Relaxed structures from a DFT study of Rh(C2H5)(PF3)2 adsorbed on Al/Rh-terminated RhAl(110)

They can include metastable forms and reference structures, such as a clean host or a free molecule. Learned potentials proposed many of the starting structures, and made any amorphous part.

A slab (Al56C2F6H5P2Rh57), relaxed in rev-vdW-DF2 with the first 56 atoms held:
128
Lattice="14.6469 0 0 -4.8823 12.0831 0 0 0 25" pbc="T T F"
Al 3.662 0 6
Al 10.985 0 6
Rh 1.221 0.863 6
Rh 8.544 0.863 6
Al 6.103 1.726 6
Al 13.426 1.726 6
Rh 3.662 2.589 6
Rh 10.985 2.589 6
Al 1.221 3.452 6
Al 8.544 3.452 6
Rh -1.221 4.315 6
Rh 6.103 4.315 6
Al 3.662 5.178 6
Al 10.985 5.178 6
Rh 1.221 6.042 6
Rh 8.544 6.042 6
Al -1.221 6.905 6
Al 6.103 6.905 6
Rh 3.662 7.768 6
Rh 10.985 7.768 6
Al 1.221 8.631 6
Al 8.544 8.631 6
Rh -1.221 9.494 6
Rh 6.103 9.494 6
Al -3.662 10.357 6
Al 3.662 10.357 6
Rh 1.221 11.22 6
Rh 8.544 11.22 6
Al 0 0 8.114
Al 7.323 0 8.114
Rh 4.882 0.863 8.114
Rh 12.206 0.863 8.114
Al 2.441 1.726 8.114
Al 9.765 1.726 8.114
Rh 0 2.589 8.114
Rh 7.323 2.589 8.114
Al 4.882 3.452 8.114
Al 12.206 3.452 8.114
Rh 2.441 4.315 8.114
Rh 9.765 4.315 8.114
Al 0 5.178 8.114
Al 7.323 5.178 8.114
Rh -2.441 6.042 8.114
Rh 4.882 6.042 8.114
Al 2.441 6.905 8.114
Al 9.765 6.905 8.114
Rh 0 7.768 8.114
Rh 7.323 7.768 8.114
Al -2.441 8.631 8.114
Al 4.882 8.631 8.114
Rh 2.441 9.494 8.114
Rh 9.765 9.494 8.114
Al 0 10.357 8.114
Al 7.323 10.357 8.114
Rh -2.441 11.22 8.114
Rh 4.882 11.22 8.114
Al 3.657 0 10.236
Rh 1.219 0.863 10.179
Rh 8.549 0.861 10.193
Al 6.098 1.727 10.237
Al 13.423 1.721 10.247
Rh 3.663 2.589 10.184
Rh 10.984 2.594 10.184
Al 1.227 3.452 10.235
Rh -1.217 4.319 10.181
Rh 6.105 4.314 10.181
Al 3.665 5.178 10.235
Rh 1.224 6.043 10.177
Rh 8.55 6.031 10.19
Al -1.224 6.908 10.24
Al 6.103 6.907 10.238
Rh 3.66 7.769 10.18
Rh 10.984 7.766 10.184
Al 1.218 8.629 10.233
Al 8.544 8.632 10.239
Rh -1.221 9.493 10.181
Rh 6.097 9.502 10.188
Al -3.663 10.356 10.239
Al 3.658 10.354 10.239
Rh 1.215 11.219 10.175
Rh 8.541 11.226 10.183
Al 10.992 0.004 10.259
Al 8.551 3.458 10.254
Al 10.978 5.179 10.261
Rh 4.868 0.857 12.245
Rh 0.029 2.585 12.236
Rh 7.298 2.588 12.238
Rh 2.45 4.322 12.241
Rh 4.88 6.039 12.242
Rh 0.004 7.77 12.242
Rh 7.321 7.773 12.241
Rh 2.427 9.486 12.239
Rh 9.767 9.493 12.245
Rh -2.442 11.221 12.242
Rh 12.218 0.862 12.277
Al 12.266 3.5 12.341
Rh 9.747 4.332 12.309
Rh -2.44 6.067 12.251
Rh 4.874 11.191 12.264
Al 2.448 1.726 12.427
Al 9.733 1.692 12.374
Al 4.873 3.452 12.424
Al 0.022 5.194 12.396
Al 7.312 5.195 12.398
Al 2.444 6.904 12.422
Al 9.757 6.91 12.423
Al -2.439 8.642 12.43
Al 4.876 8.61 12.417
Al -0.012 10.353 12.422
Al 7.337 10.36 12.407
Al -4.879 12.076 12.41
Al 2.404 12.071 12.371
Rh 11.04 2.667 14.332
H 4.709 11.575 14.463
F 8.007 3.828 15.288
C 9.569 0.074 15.419
H 11.722 0.269 15.41
H 8.647 0.678 15.401
P 9.592 3.887 15.441
F -0.595 1.913 15.529
P 12.864 2.963 15.529
F -0.908 4.284 15.451
C 10.832 0.881 15.608
F 9.744 5.459 15.59
H 4.581 11.413 16.232
H 10.883 1.256 16.64
F 9.595 3.573 17.002
F 12.648 2.988 17.098

A slab (Al56C2F6H5P2Rh57), relaxed in rev-vdW-DF2 with the first 56 atoms held:
128
Lattice="14.6469 0 0 -4.8823 12.0831 0 0 0 25" pbc="T T F"
Al 3.662 0 6
Al 10.985 0 6
Rh 1.221 0.863 6
Rh 8.544 0.863 6
Al 6.103 1.726 6
Al 13.426 1.726 6
Rh 3.662 2.589 6
Rh 10.985 2.589 6
Al 1.221 3.452 6
Al 8.544 3.452 6
Rh -1.221 4.315 6
Rh 6.103 4.315 6
Al 3.662 5.178 6
Al 10.985 5.178 6
Rh 1.221 6.042 6
Rh 8.544 6.042 6
Al -1.221 6.905 6
Al 6.103 6.905 6
Rh 3.662 7.768 6
Rh 10.985 7.768 6
Al 1.221 8.631 6
Al 8.544 8.631 6
Rh -1.221 9.494 6
Rh 6.103 9.494 6
Al -3.662 10.357 6
Al 3.662 10.357 6
Rh 1.221 11.22 6
Rh 8.544 11.22 6
Al 0 0 8.114
Al 7.323 0 8.114
Rh 4.882 0.863 8.114
Rh 12.206 0.863 8.114
Al 2.441 1.726 8.114
Al 9.765 1.726 8.114
Rh 0 2.589 8.114
Rh 7.323 2.589 8.114
Al 4.882 3.452 8.114
Al 12.206 3.452 8.114
Rh 2.441 4.315 8.114
Rh 9.765 4.315 8.114
Al 0 5.178 8.114
Al 7.323 5.178 8.114
Rh -2.441 6.042 8.114
Rh 4.882 6.042 8.114
Al 2.441 6.905 8.114
Al 9.765 6.905 8.114
Rh 0 7.768 8.114
Rh 7.323 7.768 8.114
Al -2.441 8.631 8.114
Al 4.882 8.631 8.114
Rh 2.441 9.494 8.114
Rh 9.765 9.494 8.114
Al 0 10.357 8.114
Al 7.323 10.357 8.114
Rh -2.441 11.22 8.114
Rh 4.882 11.22 8.114
Al 10.98 0.001 10.235
Rh 1.216 0.87 10.181
Rh 8.544 0.862 10.183
Al 6.109 1.728 10.236
Rh 3.665 2.591 10.183
Rh 10.988 2.587 10.181
Al 8.547 3.451 10.236
Rh -1.211 4.302 10.194
Rh 6.106 4.317 10.177
Al 3.663 5.182 10.239
Al 10.986 5.178 10.239
Rh 1.222 6.039 10.182
Rh 8.544 6.041 10.179
Al -1.221 6.907 10.237
Al 6.101 6.903 10.234
Rh 3.662 7.768 10.181
Rh 10.979 7.776 10.187
Al 1.221 8.631 10.238
Al 8.54 8.623 10.24
Rh -1.227 9.508 10.19
Rh 6.099 9.492 10.174
Al 3.659 10.358 10.236
Rh 1.218 11.223 10.18
Rh 8.543 11.211 10.182
Al 3.658 -0.001 10.252
Al 13.428 1.734 10.258
Al 1.214 3.45 10.263
Al -3.655 10.358 10.255
Rh 4.916 0.86 12.243
Rh 12.182 0.859 12.244
Rh 7.334 2.595 12.242
Rh 2.451 4.34 12.248
Rh 9.764 4.31 12.243
Rh 4.888 6.047 12.243
Rh 12.203 6.044 12.24
Rh 0.004 7.769 12.241
Rh 7.311 7.757 12.24
Rh 2.444 9.498 12.242
Rh 4.877 11.216 12.243
Al 2.51 1.767 12.347
Rh -0.017 2.603 12.333
Rh 9.759 9.462 12.265
Rh -2.437 11.223 12.292
Al 9.713 12.04 12.318
Al 7.339 0 12.427
Al 9.758 1.726 12.429
Al 4.911 3.472 12.402
Al 12.195 3.46 12.416
Al -0.01 5.194 12.399
Al 7.328 5.176 12.424
Al 2.447 6.92 12.428
Al 9.757 6.877 12.414
Al -2.425 8.626 12.406
Al 4.874 8.629 12.421
Al 0.009 10.349 12.404
Al 7.288 10.339 12.383
Rh 1.132 0.922 14.306
H 9.685 9.828 14.432
H 8.584 12.007 15.163
F 0.703 4.143 15.27
F 4.211 0.842 15.412
P 0.233 2.627 15.362
P 2.793 0.138 15.493
F 13.312 2.861 15.476
C 9.786 10.226 15.476
F -1.572 10.717 15.51
C 9.577 11.718 15.54
H -3.881 9.894 15.843
H 9.008 9.712 16.071
H 9.69 12.082 16.57
F 0.47 2.509 16.934
F 2.609 0.258 17.064

A slab (Al56C2F6H5P2Rh57), relaxed in rev-vdW-DF2 with the first 56 atoms held:
128
Lattice="14.6469 0 0 -4.8823 12.0831 0 0 0 25" pbc="T T F"
Al 3.662 0 6
Al 10.985 0 6
Rh 1.221 0.863 6
Rh 8.544 0.863 6
Al 6.103 1.726 6
Al 13.426 1.726 6
Rh 3.662 2.589 6
Rh 10.985 2.589 6
Al 1.221 3.452 6
Al 8.544 3.452 6
Rh -1.221 4.315 6
Rh 6.103 4.315 6
Al 3.662 5.178 6
Al 10.985 5.178 6
Rh 1.221 6.042 6
Rh 8.544 6.042 6
Al -1.221 6.905 6
Al 6.103 6.905 6
Rh 3.662 7.768 6
Rh 10.985 7.768 6
Al 1.221 8.631 6
Al 8.544 8.631 6
Rh -1.221 9.494 6
Rh 6.103 9.494 6
Al -3.662 10.357 6
Al 3.662 10.357 6
Rh 1.221 11.22 6
Rh 8.544 11.22 6
Al 0 0 8.114
Al 7.323 0 8.114
Rh 4.882 0.863 8.114
Rh 12.206 0.863 8.114
Al 2.441 1.726 8.114
Al 9.765 1.726 8.114
Rh 0 2.589 8.114
Rh 7.323 2.589 8.114
Al 4.882 3.452 8.114
Al 12.206 3.452 8.114
Rh 2.441 4.315 8.114
Rh 9.765 4.315 8.114
Al 0 5.178 8.114
Al 7.323 5.178 8.114
Rh -2.441 6.042 8.114
Rh 4.882 6.042 8.114
Al 2.441 6.905 8.114
Al 9.765 6.905 8.114
Rh 0 7.768 8.114
Rh 7.323 7.768 8.114
Al -2.441 8.631 8.114
Al 4.882 8.631 8.114
Rh 2.441 9.494 8.114
Rh 9.765 9.494 8.114
Al 0 10.357 8.114
Al 7.323 10.357 8.114
Rh -2.441 11.22 8.114
Rh 4.882 11.22 8.114
Rh 1.22 0.864 10.183
Rh 8.549 0.856 10.181
Al 13.432 1.725 10.235
Rh 3.664 2.586 10.18
Rh 10.986 2.598 10.182
Al 1.223 3.451 10.236
Rh -1.216 4.317 10.174
Rh 6.109 4.301 10.19
Al 3.661 5.178 10.238
Al 10.989 5.186 10.24
Rh 1.221 6.042 10.181
Rh 8.55 6.033 10.187
Al -1.219 6.906 10.234
Al 6.103 6.902 10.237
Rh 3.66 7.77 10.182
Rh 10.985 7.769 10.179
Al 1.22 8.627 10.239
Al 8.543 8.631 10.239
Rh -1.224 9.492 10.177
Rh 6.093 9.508 10.195
Al -3.665 10.358 10.236
Rh 1.218 11.218 10.183
Rh 8.541 11.222 10.181
Al -1.227 12.081 10.236
Al 6.107 1.727 10.252
Al 8.538 3.451 10.255
Al 3.668 10.359 10.263
Al 6.101 12.075 10.258
Rh 4.848 0.867 12.243
Rh 12.23 0.867 12.244
Rh 0.006 2.593 12.243
Rh 2.439 4.311 12.242
Rh 4.878 6.04 12.241
Rh -2.429 6.052 12.24
Rh -0.006 7.763 12.243
Rh 7.326 7.766 12.24
Rh 2.432 9.469 12.248
Rh 9.765 9.499 12.243
Rh -2.452 11.215 12.242
Al 9.816 1.769 12.318
Rh 7.319 2.586 12.292
Rh 9.77 4.347 12.266
Rh 4.899 11.207 12.333
Al 2.373 12.042 12.346
Al 0.006 0.001 12.429
Al 2.426 1.726 12.426
Al 4.873 3.46 12.404
Al 12.241 3.47 12.383
Al 0.008 5.181 12.421
Al 7.308 5.183 12.406
Al 2.436 6.889 12.428
Al 9.772 6.932 12.414
Al -2.446 8.633 12.424
Al 4.892 8.616 12.399
Al -0.028 10.338 12.402
Al 7.334 10.35 12.416
Rh 8.631 0.802 14.306
H 9.841 3.979 14.431
H 10.939 1.804 15.172
F 4.182 9.665 15.268
F 5.553 0.87 15.412
P 4.649 11.181 15.363
P 6.967 1.581 15.493
C 9.943 2.093 15.544
F 6.442 3.082 15.508
C 9.733 3.584 15.475
F 6.217 10.95 15.477
H 8.748 3.915 15.832
H 10.504 4.103 16.075
H 9.827 1.732 16.575
F 4.41 11.298 16.934
F 7.152 1.464 17.064

A slab (Al56C2F6H5P2Rh57), relaxed in rev-vdW-DF2 with the first 56 atoms held:
128
Lattice="14.6469 0 0 -4.8823 12.0831 0 0 0 25" pbc="T T F"
Al 3.662 0 6
Al 10.985 0 6
Rh 1.221 0.863 6
Rh 8.544 0.863 6
Al 6.103 1.726 6
Al 13.426 1.726 6
Rh 3.662 2.589 6
Rh 10.985 2.589 6
Al 1.221 3.452 6
Al 8.544 3.452 6
Rh -1.221 4.315 6
Rh 6.103 4.315 6
Al 3.662 5.178 6
Al 10.985 5.178 6
Rh 1.221 6.042 6
Rh 8.544 6.042 6
Al -1.221 6.905 6
Al 6.103 6.905 6
Rh 3.662 7.768 6
Rh 10.985 7.768 6
Al 1.221 8.631 6
Al 8.544 8.631 6
Rh -1.221 9.494 6
Rh 6.103 9.494 6
Al -3.662 10.357 6
Al 3.662 10.357 6
Rh 1.221 11.22 6
Rh 8.544 11.22 6
Al 0 0 8.114
Al 7.323 0 8.114
Rh 4.882 0.863 8.114
Rh 12.206 0.863 8.114
Al 2.441 1.726 8.114
Al 9.765 1.726 8.114
Rh 0 2.589 8.114
Rh 7.323 2.589 8.114
Al 4.882 3.452 8.114
Al 12.206 3.452 8.114
Rh 2.441 4.315 8.114
Rh 9.765 4.315 8.114
Al 0 5.178 8.114
Al 7.323 5.178 8.114
Rh -2.441 6.042 8.114
Rh 4.882 6.042 8.114
Al 2.441 6.905 8.114
Al 9.765 6.905 8.114
Rh 0 7.768 8.114
Rh 7.323 7.768 8.114
Al -2.441 8.631 8.114
Al 4.882 8.631 8.114
Rh 2.441 9.494 8.114
Rh 9.765 9.494 8.114
Al 0 10.357 8.114
Al 7.323 10.357 8.114
Rh -2.441 11.22 8.114
Rh 4.882 11.22 8.114
Al 10.985 0 10.238
Rh 1.216 0.862 10.174
Rh 8.533 0.878 10.194
Al 13.422 1.726 10.235
Rh 3.654 2.591 10.182
Rh 10.981 2.594 10.181
Al 1.214 3.451 10.239
Rh -1.222 4.316 10.182
Rh 6.107 4.309 10.181
Al 10.988 5.178 10.238
Rh 1.228 6.033 10.186
Rh 8.546 6.044 10.183
Al -1.218 6.904 10.237
Rh 3.672 7.757 10.19
Rh 10.99 7.769 10.177
Al 1.222 8.63 10.239
Al 8.549 8.637 10.237
Rh -1.219 9.493 10.181
Rh 6.105 9.491 10.18
Al -3.66 10.357 10.235
Al 3.661 10.358 10.238
Rh 1.22 11.221 10.183
Rh 8.544 11.22 10.18
Al -1.221 12.076 10.236
Al 6.11 1.724 10.259
Al 8.538 3.448 10.261
Al 3.666 5.184 10.255
Al 6.101 6.902 10.253
Rh 4.87 0.839 12.244
Rh 12.206 0.867 12.242
Rh -0.011 2.582 12.241
Rh 9.788 4.317 12.247
Rh -2.438 6.047 12.244
Rh 0.001 7.763 12.242
Rh 7.332 7.804 12.244
Rh 2.438 9.495 12.242
Rh 9.775 9.504 12.242
Rh -2.446 11.213 12.242
Rh 4.884 11.221 12.24
Rh 7.33 2.571 12.332
Al 4.825 3.416 12.317
Rh 2.413 4.319 12.265
Al 7.382 5.23 12.346
Rh 4.887 6.046 12.293
Al 2.414 1.695 12.383
Al 9.775 1.714 12.4
Al 12.211 3.451 12.427
Al -0.02 5.18 12.412
Al 2.442 6.918 12.407
Al 9.79 6.927 12.401
Al -2.432 8.633 12.425
Al 4.875 8.644 12.402
Al -0.005 10.342 12.43
Al 7.329 10.379 12.426
Al 2.445 12.072 12.415
Al 9.758 12.081 12.422
Rh 6.123 4.216 14.306
H 2.731 4.12 14.439
H 4.426 2.357 15.166
F 9.029 2.771 15.274
P 7.444 2.817 15.368
F 7.048 7.159 15.399
F 7.157 1.258 15.482
C 4.479 3.39 15.544
C 3.138 4.077 15.482
P 5.921 6.048 15.486
F 4.667 7.026 15.504
H 3.146 5.109 15.858
H 2.396 3.506 16.072
H 4.862 3.377 16.573
F 7.409 3.082 16.939
F 5.978 5.839 17.058
